Relaxed structures from a DFT study of N on O's site in a stack of amorphous HfO2 between TiN(001) electrodes with 5.2 more O per nm²

They can include metastable forms and reference structures, such as a clean host or a free molecule. Learned potentials proposed many of the starting structures, and made any amorphous part.

A periodic cell (Hf53N66O117Ti65), relaxed in r2SCAN:
301
Lattice="10.79 0 0 0 10.79 0 0.7237 -0.3621 28.615" pbc="T T T"
Ti 10.056 3.133 0.033
N 2.075 10.212 0.029
Ti 4.313 10.666 0.018
N 3.866 1.91 0.128
N 9.652 5.207 0.089
N 2.978 6.067 0.115
N 7.176 6.88 0.123
Ti 2.467 8.161 0.057
N 8.827 9.365 0.125
N 6.317 0.255 0.202
N 10.441 1.09 0.228
N 7.959 2.725 0.224
N 1.333 3.541 0.196
N 5.515 4.398 0.175
N 0.49 7.709 0.161
N 4.734 8.574 0.172
Ti 6.36 0.27 2.233
N 8.392 0.653 2.227
Ti 10.425 1.034 2.236
N 1.75 1.485 2.188
Ti 3.873 1.911 2.224
N 5.91 2.316 2.221
Ti 7.948 2.717 2.232
N 10.048 3.147 2.2
N 3.421 3.98 2.177
Ti 5.508 4.378 2.225
N 7.574 4.809 2.194
Ti 9.635 5.239 2.246
N 0.92 5.637 2.192
Ti 2.988 6.054 2.221
N 5.083 6.476 2.188
Ti 7.183 6.886 2.233
N 9.221 7.299 2.194
Ti 0.459 7.743 2.214
N 2.572 8.143 2.162
Ti 4.691 8.561 2.205
N 6.753 8.965 2.197
Ti 8.837 9.379 2.219
N 0.079 9.793 2.25
Ti 2.099 10.215 2.21
N 4.237 10.624 2.175
Ti 1.35 3.542 2.251
N 6.316 0.246 4.349
Ti 1.755 1.486 4.319
N 3.828 1.903 4.334
N 7.975 2.732 4.347
Ti 10.052 3.144 4.32
N 1.34 3.565 4.35
Ti 3.418 3.975 4.312
N 5.489 4.39 4.338
Ti 7.566 4.804 4.339
N 9.639 5.225 4.327
Ti 0.922 5.64 4.317
N 2.999 6.054 4.324
Ti 5.07 6.472 4.323
N 7.151 6.886 4.32
N 0.504 7.717 4.337
Ti 2.586 8.136 4.299
N 4.653 8.549 4.324
Ti 6.73 8.965 4.348
N 8.806 9.377 4.345
N 2.163 10.208 4.323
Ti 4.233 10.624 4.298
Ti 8.391 0.659 4.388
N 10.464 1.074 4.352
Ti 5.9 2.313 4.358
Ti 9.225 7.305 4.353
Ti 10.872 9.796 4.389
Ti 7.983 2.723 6.447
Ti 1.348 3.564 6.444
Ti 5.479 4.363 6.438
Ti 9.654 5.201 6.427
Ti 2.994 6.035 6.431
Ti 7.142 6.88 6.415
N 2.58 8.13 6.449
Ti 4.64 8.564 6.427
Ti 2.195 10.219 6.445
N 4.234 10.622 6.445
Ti 6.27 0.254 6.461
N 8.388 0.66 6.516
Ti 10.488 1.117 6.455
N 1.755 1.498 6.478
Ti 3.814 1.905 6.471
N 5.896 2.315 6.489
N 10.058 3.15 6.463
N 3.416 3.974 6.466
N 7.562 4.804 6.469
N 0.926 5.635 6.469
N 5.068 6.464 6.459
N 9.222 7.308 6.483
Ti 0.524 7.708 6.458
N 6.715 8.964 6.491
Ti 8.777 9.39 6.456
N 10.881 9.798 6.511
N 7.153 6.883 8.447
N 6.295 0.247 8.545
N 10.502 1.102 8.518
N 3.807 1.921 8.496
N 7.963 2.725 8.512
N 5.524 4.372 8.546
N 9.624 5.215 8.47
N 2.999 6.011 8.484
N 0.504 7.727 8.511
N 4.636 8.543 8.532
N 2.164 10.223 8.522
N 1.35 3.566 8.568
N 8.755 9.384 8.625
Ti 10.935 9.837 8.627
Ti 8.391 0.693 8.708
Ti 7.606 4.824 8.674
Ti 5.078 6.443 8.674
Ti 9.185 7.303 8.69
Ti 6.641 8.936 8.703
Ti 1.741 1.533 8.843
Ti 5.91 2.293 8.815
Ti 0.918 5.594 8.767
Ti 2.615 8.102 8.768
Ti 10.024 3.136 8.921
Ti 3.42 3.98 8.897
Ti 4.206 -0.109 9.001
O 8.637 0.67 10.542
O 7.673 4.948 10.526
O 0.584 5.697 10.508
O 5.172 6.287 10.459
O 9.329 7.404 10.53
O 2.469 7.941 10.484
O 10.833 9.755 10.544
O 5.721 2.376 10.595
O 9.755 3.211 10.64
O 6.652 8.749 10.576
O 4.152 0.233 10.676
O 1.854 1.471 10.672
O 3.732 3.874 10.652
Hf 8.518 9.441 11.177
Hf 5.859 4.376 11.334
Hf 0.586 7.753 11.325
Hf 9.524 5.113 11.793
Hf 3.796 2.005 11.976
Hf 5.289 7.706 12.034
Hf 1.095 0.128 12.059
Hf 8.643 1.715 12.445
O 7.593 -0.145 12.512
O 7.282 3.194 12.486
O 9.743 8.841 12.611
O 1.562 9.044 12.631
O 5.655 5.786 12.814
O 10.88 6.425 12.755
O 4.436 9.305 12.838
O 10.509 1.142 12.93
O 2.404 3.439 12.964
O 4.832 3.547 13.022
O 3.399 6.917 12.978
O 2.623 0.824 13.145
O 9.965 3.715 13.122
O 8.397 6.103 13.088
N 6.706 8.149 13.445
O 5.065 1.14 13.578
Hf 3.534 5.118 13.797
Hf 6.165 10.063 13.922
Hf 9.626 7.484 14.063
Hf 0.83 3.386 14.21
Hf 2.911 8.633 14.178
O 7.807 1.405 14.397
Hf 6.339 2.799 14.41
Hf 6.687 6.35 14.533
O 7.345 4.461 14.89
O 1.752 5.037 14.914
O 0.718 7.803 14.927
Hf 3.404 0.914 15.168
O 4.456 9.841 15.243
O 1.917 10.148 15.196
O 4.839 5.384 15.281
O 9.229 8.936 15.449
O 1.792 2.139 15.551
O 8.523 6.541 15.655
O 3.192 7.315 15.71
O 10.175 0.723 15.829
O 4.825 2.434 15.842
O 10.261 3.41 15.867
O 6.907 10.054 15.904
Hf 11.019 9.596 16.201
O 6.181 7.468 16.286
Hf 8.74 4.554 16.421
Hf 8.278 0.786 16.47
O 7.453 2.708 16.542
Hf 1.385 6.593 16.504
Hf 0.433 2.024 17.134
Hf 4.558 6.472 17.142
Hf 7.96 8.253 17.073
O 3.616 0.436 17.176
O 10.511 5.597 17.199
Hf 5.179 9.855 17.267
O 0.67 8.138 17.508
Hf 5.712 2.78 17.669
O 9.067 9.942 17.697
O 0.856 0.09 17.805
O 5.812 4.793 17.831
O 6.457 0.787 17.874
O 2.729 5.874 17.905
O 4.178 8.302 17.997
O 9.436 1.687 18.139
O 8.208 6.707 18.327
O 8.457 4.341 18.375
O 6.63 8.988 18.526
O 1.787 2.252 18.62
Hf 2.696 0.435 19.013
Hf 9.986 5.91 19.109
O 4.546 2.081 19.207
O 10.718 3.957 19.444
O 4.944 6.425 19.424
Hf 10.143 10.524 19.369
O 4.593 10.31 19.462
O 6.859 2.824 19.624
Hf 6.9 5.488 19.59
O 9.707 8.426 19.836
Hf 6.33 0.666 19.942
Hf 8.92 2.859 19.855
Hf 2.925 6.124 20.006
O 0.928 6.571 20.016
O 1.354 9.934 19.959
Hf 5.258 8.379 20.145
O 2.97 4.13 20.157
O 8.362 0.652 20.32
O 10.627 1.529 20.484
Hf 1.305 2.979 20.602
O 8.691 5.075 20.647
O 7.151 7.303 20.573
O 3.058 8.034 20.796
O 2.7 1.356 20.855
Hf 4.488 3.033 21.002
Hf 0.802 8.359 21.06
O 6.442 9.754 21.247
O 5.699 4.633 21.331
Hf 8.496 8.521 21.54
O 10.203 9.923 21.569
O 5.563 1.441 21.727
O 8.922 2.88 21.966
O 0.599 4.317 22.038
O 9.856 7.173 22.12
O 5.233 7.426 22.134
O 3.007 5.921 22.151
Hf 9.6 0.967 22.34
O 3.897 10.002 22.423
O 3.051 3.002 22.565
Hf 9.435 5.008 22.641
Hf 2.742 0.829 22.854
O 8.162 10.307 22.941
O 0.72 1.428 23.003
Hf 3.491 7.869 23.034
O 1.41 8.381 23.016
Hf 5.837 -0.15 23.093
Hf 5.87 5.642 23.122
O 7.734 5.968 23.212
Hf 2.017 4.739 23.447
O 4.245 1.16 24.205
O 6.41 3.764 24.243
O 10.88 5.754 24.182
O 6.852 1.117 24.384
O 9.297 3.882 24.409
O 3.934 4.524 24.41
O 6.551 9.217 24.443
O 9.453 1.178 24.529
O 1.864 -0.029 24.567
O 2.402 6.614 24.614
O 4.961 6.805 24.567
O 9.648 8.842 24.62
Hf 11.222 7.728 24.713
O 3.99 9.065 24.693
O 1.219 3.375 24.857
Hf 4.858 2.839 25.084
Hf 8.291 10.178 25.096
Hf 11.404 1.48 25.187
Hf 7.912 2.627 25.214
Hf 10.486 4.619 25.932
Hf 5.564 8.275 25.921
Hf 3.656 5.787 26.054
Hf 2.933 9.931 26.095
O 1.208 8.835 26.358
O 6.217 2.515 26.555
O 10.149 6.662 26.575
O 8.067 0.991 26.744
O 2.246 1.057 26.748
O 8.467 4.211 26.728
O 7.487 8.81 26.725
O 10.211 -0.214 26.755
O 10.625 2.674 26.798
O 4.015 3.781 26.764
O 1.677 5.251 26.761
O 5.669 6.256 26.799
O 3.573 7.802 26.823
O 4.925 10.148 26.791
Ti 11.328 9.55 28.029
Ti 9.104 0.39 28.216
Ti 6.703 1.908 28.216
Ti 9.983 6.874 28.362
Ti 8.266 4.429 28.505
Ti 7.51 8.61 28.535
Ti 2.43 1.148 28.575
Ti 4.161 3.579 28.59
Ti 1.657 5.241 28.586
Ti 5.857 6.117 28.587

A periodic cell (Hf53N66O117Ti65), relaxed in HSE06:
301
Lattice="10.79 0 0 0 10.79 0 0.7237 -0.3621 28.615" pbc="T T T"
Ti 1.726 1.525 0.006
Ti 3.454 3.954 0.016
Ti 0.948 5.583 0.003
Ti 5.159 6.496 0.009
Ti 4.336 10.654 0.049
Ti 10.078 3.136 0.074
N 9.67 5.211 0.121
N 2.987 6.073 0.148
N 7.192 6.883 0.143
Ti 2.454 8.144 0.088
N 8.845 9.368 0.138
N 2.098 10.211 0.065
N 6.331 0.263 0.222
N 3.879 1.914 0.158
N 7.973 2.734 0.247
N 1.355 3.537 0.222
N 5.532 4.411 0.203
N 0.517 7.692 0.193
N 4.761 8.585 0.193
N 10.45 1.1 0.257
N 8.411 0.662 2.214
N 1.77 1.483 2.2
Ti 3.936 1.902 2.246
N 5.931 2.324 2.197
N 10.073 3.16 2.215
N 3.437 3.986 2.183
N 7.597 4.819 2.201
N 0.945 5.636 2.201
N 5.097 6.49 2.202
N 9.237 7.297 2.188
Ti 0.464 7.753 2.245
N 2.589 8.156 2.167
Ti 4.719 8.6 2.232
N 6.774 8.969 2.202
Ti 8.877 9.357 2.239
N 0.093 9.803 2.239
Ti 2.095 10.202 2.231
N 4.259 10.628 2.179
Ti 6.395 0.319 2.257
Ti 10.413 1.022 2.262
Ti 7.927 2.751 2.261
Ti 1.404 3.545 2.286
Ti 5.508 4.343 2.251
Ti 9.683 5.272 2.276
Ti 2.979 6.081 2.255
Ti 7.225 6.866 2.261
N 6.338 0.25 4.345
N 10.487 1.08 4.348
Ti 1.741 1.525 4.32
N 3.848 1.915 4.332
N 8.003 2.735 4.348
Ti 10.086 3.115 4.329
Ti 3.43 4.003 4.311
N 5.519 4.404 4.339
Ti 7.598 4.83 4.337
N 9.656 5.232 4.334
Ti 0.93 5.607 4.32
N 3.025 6.057 4.327
Ti 5.121 6.514 4.326
N 7.176 6.899 4.318
N 0.528 7.725 4.342
Ti 2.655 8.126 4.298
N 4.674 8.559 4.324
Ti 6.71 8.957 4.334
N 8.827 9.393 4.335
N 2.189 10.217 4.318
Ti 4.239 10.604 4.293
Ti 8.442 0.661 4.363
Ti 5.939 2.315 4.358
N 1.361 3.577 4.353
Ti 9.21 7.334 4.357
Ti 0.129 9.851 4.376
Ti 6.328 0.297 6.441
Ti 10.476 1.094 6.431
Ti 3.878 1.89 6.441
Ti 7.973 2.745 6.435
N 10.087 3.161 6.446
Ti 1.41 3.566 6.417
Ti 5.484 4.323 6.409
Ti 9.707 5.247 6.414
Ti 2.985 6.068 6.398
N 5.098 6.473 6.443
Ti 7.194 6.869 6.383
Ti 0.543 7.743 6.435
N 2.612 8.15 6.448
Ti 4.655 8.619 6.404
Ti 8.829 9.386 6.426
Ti 2.199 10.227 6.423
N 4.265 10.63 6.433
N 8.415 0.672 6.483
N 1.776 1.506 6.467
N 5.926 2.319 6.498
N 3.44 3.981 6.464
N 7.589 4.816 6.465
N 0.955 5.647 6.469
N 9.248 7.321 6.488
N 6.745 8.97 6.469
N 10.907 9.816 6.499
N 9.646 5.248 8.44
N 3.016 6.034 8.444
N 7.186 6.891 8.433
N 6.328 0.249 8.526
N 10.522 1.102 8.501
N 3.831 1.922 8.466
N 7.994 2.75 8.472
N 1.389 3.581 8.526
N 5.555 4.376 8.513
N 0.551 7.765 8.516
N 4.655 8.557 8.47
N 8.8 9.389 8.509
N 2.204 10.241 8.479
Ti 5.117 6.444 8.595
Ti 9.191 7.365 8.641
Ti 10.961 9.863 8.645
Ti 7.637 4.842 8.659
Ti 0.964 5.617 8.706
Ti 2.677 8.119 8.73
Ti 6.672 8.944 8.717
Ti 8.426 0.656 8.798
Ti 1.766 1.538 8.813
Ti 5.952 2.305 8.768
Ti 10.068 3.157 8.838
Ti 3.436 3.977 8.835
Ti 4.227 -0.08 8.967
O 0.68 5.781 10.446
O 5.095 6.225 10.396
O 8.565 0.82 10.512
O 5.74 2.389 10.527
O 9.972 3.425 10.527
O 7.655 4.911 10.528
O 9.338 7.357 10.522
O 2.644 7.986 10.489
O 6.445 8.604 10.513
O 11.024 9.805 10.495
O 4.159 0.252 10.637
O 3.722 3.836 10.598
O 1.845 1.47 10.662
Hf 0.663 7.859 11.243
Hf 5.808 4.345 11.271
Hf 9.653 5.23 11.583
Hf 3.712 1.986 11.931
Hf 4.829 7.627 11.94
Hf 7.949 8.431 11.905
Hf 0.972 0.195 12.068
O 7.428 10.363 12.45
Hf 8.418 1.346 12.46
O 7.262 2.945 12.512
O 1.512 9.118 12.643
O 10.959 6.537 12.659
O 9.716 8.855 12.727
O 5.495 5.783 12.755
O 8.351 6.478 12.835
O 10.389 1.327 12.915
O 2.363 3.473 12.945
O 4.238 9.291 12.886
O 4.809 3.501 12.981
O 3.21 6.873 12.996
O 2.5 0.894 13.153
O 10.024 4.148 13.155
N 6.445 8.113 13.309
O 4.948 1.095 13.576
Hf 3.479 5.061 13.801
Hf 5.995 10.059 13.938
Hf 0.74 3.369 14.143
Hf 9.809 7.398 14.117
Hf 2.789 8.627 14.249
O 7.544 1.124 14.434
Hf 6.285 2.745 14.386
Hf 6.641 6.307 14.448
O 7.346 4.43 14.74
O 1.714 4.988 14.936
O 0.826 7.8 14.961
Hf 3.322 0.924 15.187
O 4.848 5.315 15.247
O 1.853 10.164 15.239
O 4.377 9.822 15.291
O 8.53 6.45 15.523
O 9.252 8.831 15.473
O 1.742 2.144 15.568
O 3.206 7.237 15.712
O 10.101 0.671 15.834
O 4.785 2.396 15.849
O 10.195 3.337 15.818
O 6.852 9.922 15.937
O 6.202 7.346 16.212
Hf 10.982 9.565 16.268
Hf 8.703 4.505 16.359
Hf 8.204 0.717 16.486
O 7.408 2.688 16.455
Hf 1.416 6.516 16.544
Hf 11.172 1.987 17.121
Hf 4.568 6.43 17.129
Hf 7.918 8.215 17.053
O 3.561 0.426 17.201
O 10.496 5.537 17.153
Hf 5.13 9.845 17.296
O 0.643 8.059 17.516
Hf 5.694 2.759 17.669
O 9.038 9.898 17.695
O 0.802 0.064 17.825
O 5.8 4.764 17.831
O 6.443 0.77 17.87
O 2.743 5.826 17.921
O 4.174 8.255 17.966
O 9.387 1.659 18.137
O 8.452 4.309 18.336
O 8.199 6.672 18.301
O 6.595 8.929 18.501
O 1.728 2.215 18.634
Hf 2.651 0.42 19.036
Hf 9.976 5.858 19.075
O 4.538 2.07 19.217
O 4.933 6.401 19.433
Hf 10.098 10.511 19.398
O 10.699 3.935 19.451
O 4.579 10.284 19.453
O 6.847 2.814 19.602
Hf 6.889 5.469 19.591
Hf 8.902 2.843 19.854
O 9.668 8.442 19.856
Hf 6.299 0.664 19.959
Hf 2.91 6.114 20.036
O 0.907 6.558 20.008
O 1.309 9.915 19.974
O 2.94 4.112 20.161
Hf 5.252 8.35 20.165
O 8.33 0.649 20.327
O 10.596 1.516 20.502
Hf 1.284 2.96 20.625
O 8.678 5.056 20.627
O 7.133 7.288 20.566
O 3.049 8.022 20.805
O 2.681 1.339 20.872
Hf 4.451 3.026 21.018
Hf 0.762 8.335 21.084
O 6.426 9.747 21.248
O 5.675 4.609 21.349
Hf 8.471 8.511 21.554
O 10.168 9.916 21.59
O 5.552 1.438 21.725
O 8.917 2.877 21.97
O 0.584 4.311 22.053
O 9.841 7.169 22.112
O 2.987 5.914 22.166
O 5.216 7.407 22.152
Hf 9.589 0.963 22.37
O 3.9 9.998 22.467
O 3.006 2.997 22.558
Hf 9.425 4.989 22.654
Hf 2.736 0.822 22.889
O 0.708 1.398 23.03
O 1.396 8.365 23.036
O 8.137 10.306 22.964
Hf 5.845 -0.134 23.122
Hf 5.857 5.626 23.144
Hf 3.48 7.867 23.068
O 7.719 5.953 23.193
Hf 2.001 4.733 23.473
O 4.263 1.19 24.195
O 10.865 5.757 24.202
O 6.402 3.771 24.295
O 6.86 1.123 24.419
O 9.285 3.885 24.436
O 3.909 4.499 24.441
O 6.531 9.236 24.482
O 1.889 -0.002 24.616
O 9.45 1.173 24.559
O 2.395 6.604 24.638
O 4.963 6.789 24.598
O 9.647 8.847 24.653
O 3.967 9.043 24.739
Hf 11.217 7.728 24.764
O 1.198 3.37 24.872
Hf 4.867 2.84 25.137
Hf 8.279 10.178 25.133
Hf 11.398 1.475 25.235
Hf 7.917 2.629 25.265
Hf 10.491 4.617 25.962
Hf 5.555 8.272 25.962
Hf 3.657 5.782 26.087
Hf 2.934 9.924 26.154
O 1.198 8.851 26.402
O 6.228 2.509 26.603
O 10.174 6.66 26.617
O 10.22 -0.191 26.8
O 2.252 1.048 26.803
O 8.079 0.997 26.782
O 10.645 2.684 26.839
O 4.039 3.794 26.808
O 8.488 4.215 26.772
O 1.687 5.237 26.799
O 5.663 6.266 26.846
O 7.483 8.813 26.758
O 4.923 10.142 26.829
O 3.568 7.794 26.866
Ti 11.302 9.594 28.052
Ti 9.101 0.419 28.265
Ti 6.715 1.913 28.261
Ti 10.007 6.862 28.398
Ti 8.284 4.429 28.544
Ti 7.526 8.615 28.565

A periodic cell (Hf53N66O117Ti65), relaxed in HSE06:
301
Lattice="10.79 0 0 0 10.79 0 0.7237 -0.3621 28.615" pbc="T T T"
Ti 1.71 1.517 0.005
Ti 3.428 3.953 0.01
Ti 0.929 5.58 0.003
Ti 5.136 6.489 0.008
Ti 4.316 10.646 0.048
Ti 10.056 3.133 0.064
N 9.651 5.203 0.121
N 7.17 6.878 0.146
Ti 2.435 8.142 0.085
N 8.821 9.358 0.148
N 2.082 10.206 0.069
N 6.31 0.258 0.225
N 3.855 1.909 0.16
N 7.951 2.729 0.245
N 1.334 3.531 0.222
N 5.508 4.404 0.203
N 2.968 6.067 0.152
N 0.497 7.688 0.194
N 4.741 8.581 0.202
N 10.427 1.092 0.258
N 8.388 0.655 2.227
N 1.745 1.475 2.202
Ti 3.912 1.895 2.247
N 5.908 2.317 2.2
N 10.049 3.15 2.214
N 3.414 3.979 2.184
Ti 5.482 4.336 2.25
N 7.572 4.812 2.2
N 0.922 5.63 2.2
N 5.074 6.482 2.205
N 9.214 7.289 2.19
Ti 0.436 7.745 2.24
N 2.566 8.149 2.17
Ti 4.704 8.596 2.236
N 6.75 8.961 2.21
Ti 8.849 9.349 2.247
Ti 2.071 10.195 2.234
N 4.236 10.621 2.183
Ti 6.371 0.311 2.259
Ti 10.387 1.014 2.255
Ti 7.905 2.742 2.262
Ti 1.381 3.536 2.285
Ti 9.66 5.263 2.275
Ti 2.954 6.074 2.255
Ti 7.205 6.857 2.26
N 0.069 9.796 2.25
N 6.311 0.242 4.345
N 10.464 1.07 4.344
Ti 1.716 1.519 4.322
N 3.821 1.906 4.332
N 7.976 2.727 4.344
Ti 10.061 3.106 4.328
Ti 3.406 4 4.309
N 5.492 4.396 4.339
Ti 7.57 4.818 4.336
N 9.63 5.222 4.329
Ti 0.908 5.599 4.314
N 3 6.048 4.332
Ti 5.09 6.507 4.322
N 7.15 6.89 4.319
N 0.503 7.715 4.338
Ti 2.63 8.112 4.301
N 4.644 8.55 4.327
Ti 6.683 8.949 4.347
N 8.802 9.382 4.344
N 2.164 10.208 4.319
Ti 4.21 10.593 4.3
Ti 8.417 0.653 4.385
Ti 5.91 2.306 4.358
N 1.336 3.569 4.354
Ti 9.188 7.326 4.355
Ti 10.895 9.84 4.39
Ti 6.278 0.295 6.436
Ti 10.464 1.101 6.428
Ti 3.848 1.89 6.447
Ti 7.939 2.747 6.417
N 10.059 3.151 6.441
Ti 1.384 3.566 6.419
Ti 5.448 4.322 6.411
Ti 9.684 5.236 6.404
Ti 2.964 6.053 6.409
N 5.069 6.464 6.443
Ti 7.161 6.845 6.385
Ti 0.512 7.714 6.443
N 2.585 8.136 6.443
Ti 4.632 8.597 6.403
Ti 8.795 9.361 6.424
Ti 2.176 10.213 6.416
N 4.234 10.619 6.44
N 8.386 0.663 6.503
N 1.749 1.498 6.465
N 5.894 2.317 6.495
N 3.412 3.975 6.463
N 7.559 4.803 6.461
N 0.931 5.633 6.465
N 9.216 7.305 6.479
N 6.718 8.961 6.477
N 10.875 9.804 6.507
N 9.624 5.226 8.433
N 7.154 6.88 8.42
N 6.295 0.251 8.513
N 10.498 1.099 8.491
N 3.809 1.923 8.467
N 7.961 2.722 8.478
N 1.356 3.574 8.538
N 5.524 4.372 8.519
N 2.998 6.013 8.459
N 0.501 7.732 8.473
N 4.636 8.546 8.506
N 2.158 10.226 8.495
Ti 7.609 4.829 8.646
Ti 5.091 6.439 8.646
N 8.752 9.385 8.588
Ti 10.951 9.857 8.597
Ti 8.395 0.689 8.673
Ti 0.915 5.585 8.739
Ti 9.174 7.307 8.653
Ti 2.626 8.093 8.735
Ti 6.627 8.93 8.663
Ti 1.736 1.545 8.805
Ti 5.917 2.297 8.787
Ti 10.023 3.135 8.862
Ti 3.428 3.982 8.866
Ti 4.198 -0.097 8.965
O 5.182 6.285 10.427
O 2.459 7.951 10.436
O 8.611 0.658 10.499
O 7.678 4.932 10.488
O 0.587 5.709 10.464
O 9.328 7.411 10.478
O 6.656 8.741 10.529
O 10.831 9.748 10.502
O 4.15 0.24 10.625
O 1.853 1.473 10.625
O 5.738 2.384 10.552
O 9.79 3.247 10.563
O 3.737 3.864 10.611
Hf 8.521 9.423 11.121
Hf 5.87 4.371 11.301
Hf 0.579 7.754 11.286
Hf 9.544 5.087 11.774
Hf 1.099 0.124 12.011
Hf 3.787 2.012 11.953
Hf 5.292 7.702 12.017
Hf 8.596 1.644 12.429
O 7.294 3.174 12.474
O 7.573 10.609 12.472
O 9.731 8.811 12.565
O 1.562 9.046 12.597
O 10.881 6.422 12.718
O 10.451 1.061 12.849
O 5.652 5.779 12.791
O 4.443 9.302 12.831
O 2.427 3.462 12.961
O 4.846 3.54 12.988
O 3.413 6.925 12.962
O 2.6 0.853 13.12
O 10.022 3.7 13.09
O 8.411 6.081 13.074
N 6.698 8.136 13.436
O 5.045 1.139 13.568
Hf 3.563 5.125 13.771
Hf 6.165 10.053 13.917
Hf 9.633 7.476 14.033
Hf 0.861 3.422 14.218
Hf 2.909 8.63 14.157
O 7.757 1.353 14.385
Hf 6.333 2.792 14.389
Hf 6.7 6.336 14.515
O 7.348 4.445 14.893
O 1.783 5.059 14.906
O 0.727 7.803 14.906
Hf 3.406 0.91 15.155
O 4.463 9.848 15.235
O 1.924 10.151 15.17
O 4.849 5.386 15.266
O 9.239 8.92 15.436
O 1.804 2.151 15.544
O 8.537 6.528 15.638
O 3.201 7.327 15.705
O 10.171 0.728 15.821
O 4.847 2.423 15.838
O 10.284 3.42 15.865
O 6.912 10.032 15.91
Hf 11.022 9.599 16.18
O 6.202 7.44 16.278
Hf 8.751 4.551 16.418
Hf 8.276 0.771 16.473
O 7.477 2.699 16.538
Hf 1.397 6.605 16.497
Hf 0.441 2.012 17.123
Hf 4.566 6.476 17.134
Hf 7.968 8.245 17.063
O 3.614 0.433 17.171
O 10.526 5.599 17.204
Hf 5.185 9.859 17.265
O 0.68 8.15 17.48
Hf 5.737 2.784 17.665
O 9.077 9.941 17.683
O 0.863 0.086 17.79
O 5.819 4.796 17.837
O 6.463 0.785 17.866
O 2.737 5.896 17.908
O 4.203 8.298 17.996
O 9.456 1.681 18.146
O 8.223 6.702 18.332
O 8.476 4.338 18.376
O 6.637 8.985 18.515
O 1.771 2.24 18.637
Hf 2.695 0.435 19.01
Hf 9.997 5.886 19.114
O 4.559 2.091 19.202
O 4.947 6.425 19.434
Hf 10.147 10.536 19.368
O 10.723 3.958 19.473
O 4.604 10.311 19.453
O 6.873 2.815 19.608
Hf 6.909 5.5 19.59
O 9.705 8.466 19.842
Hf 6.334 0.674 19.936
Hf 8.93 2.856 19.865
Hf 2.926 6.135 20.015
O 0.928 6.59 20.015
O 1.344 9.941 19.959
Hf 5.27 8.379 20.143
O 2.965 4.138 20.153
O 8.367 0.656 20.323
O 10.628 1.534 20.506
Hf 1.315 2.976 20.628
O 7.149 7.313 20.57
O 8.685 5.071 20.652
O 3.062 8.042 20.81
O 2.713 1.347 20.863
Hf 4.476 3.035 20.998
Hf 0.793 8.368 21.074
O 6.447 9.763 21.245
O 5.693 4.622 21.345
Hf 8.496 8.54 21.532
O 10.205 9.934 21.587
O 5.572 1.45 21.714
O 8.931 2.882 21.977
O 0.591 4.324 22.056
O 9.848 7.188 22.109
O 2.998 5.932 22.165
O 5.233 7.42 22.152
Hf 9.609 0.97 22.36
O 3.005 3.015 22.538
O 3.922 10.007 22.471
Hf 9.429 5 22.656
Hf 2.752 0.834 22.875
O 0.725 1.42 23.029
O 1.409 8.385 23.035
O 8.156 10.309 22.959
Hf 5.864 -0.119 23.094
Hf 5.867 5.643 23.131
Hf 3.493 7.873 23.055
O 7.728 5.956 23.212
Hf 2.011 4.744 23.458
O 4.271 1.211 24.181
O 10.858 5.768 24.206
O 6.411 3.776 24.301
O 6.874 1.129 24.41
O 9.293 3.882 24.439
O 3.913 4.504 24.438
O 6.524 9.254 24.483
O 1.898 0.012 24.61
O 9.464 1.173 24.558
O 2.392 6.604 24.636
O 4.961 6.793 24.595
Hf 11.219 7.737 24.735
O 9.642 8.845 24.655
O 3.951 9.039 24.744
O 1.207 3.39 24.877
Hf 4.87 2.851 25.131
Hf 8.282 10.183 25.124
Hf 11.41 1.497 25.214
Hf 7.921 2.63 25.26
Hf 5.545 8.277 25.946
Hf 10.487 4.625 25.958
Hf 3.646 5.785 26.079
Hf 2.918 9.923 26.15
O 1.186 8.85 26.396
O 6.221 2.502 26.606
O 10.154 6.658 26.627
O 10.191 -0.219 26.81
O 2.232 1.046 26.807
O 8.073 0.987 26.776
O 10.633 2.682 26.834
O 4.027 3.794 26.807
O 8.476 4.217 26.771
O 1.675 5.243 26.803
O 5.648 6.267 26.849
O 7.47 8.806 26.762
O 4.907 10.141 26.832
O 3.557 7.791 26.87
Ti 11.274 9.587 28.042
Ti 9.068 0.414 28.26
Ti 6.683 1.921 28.266
Ti 9.985 6.855 28.398
Ti 8.266 4.422 28.537
Ti 7.507 8.605 28.56
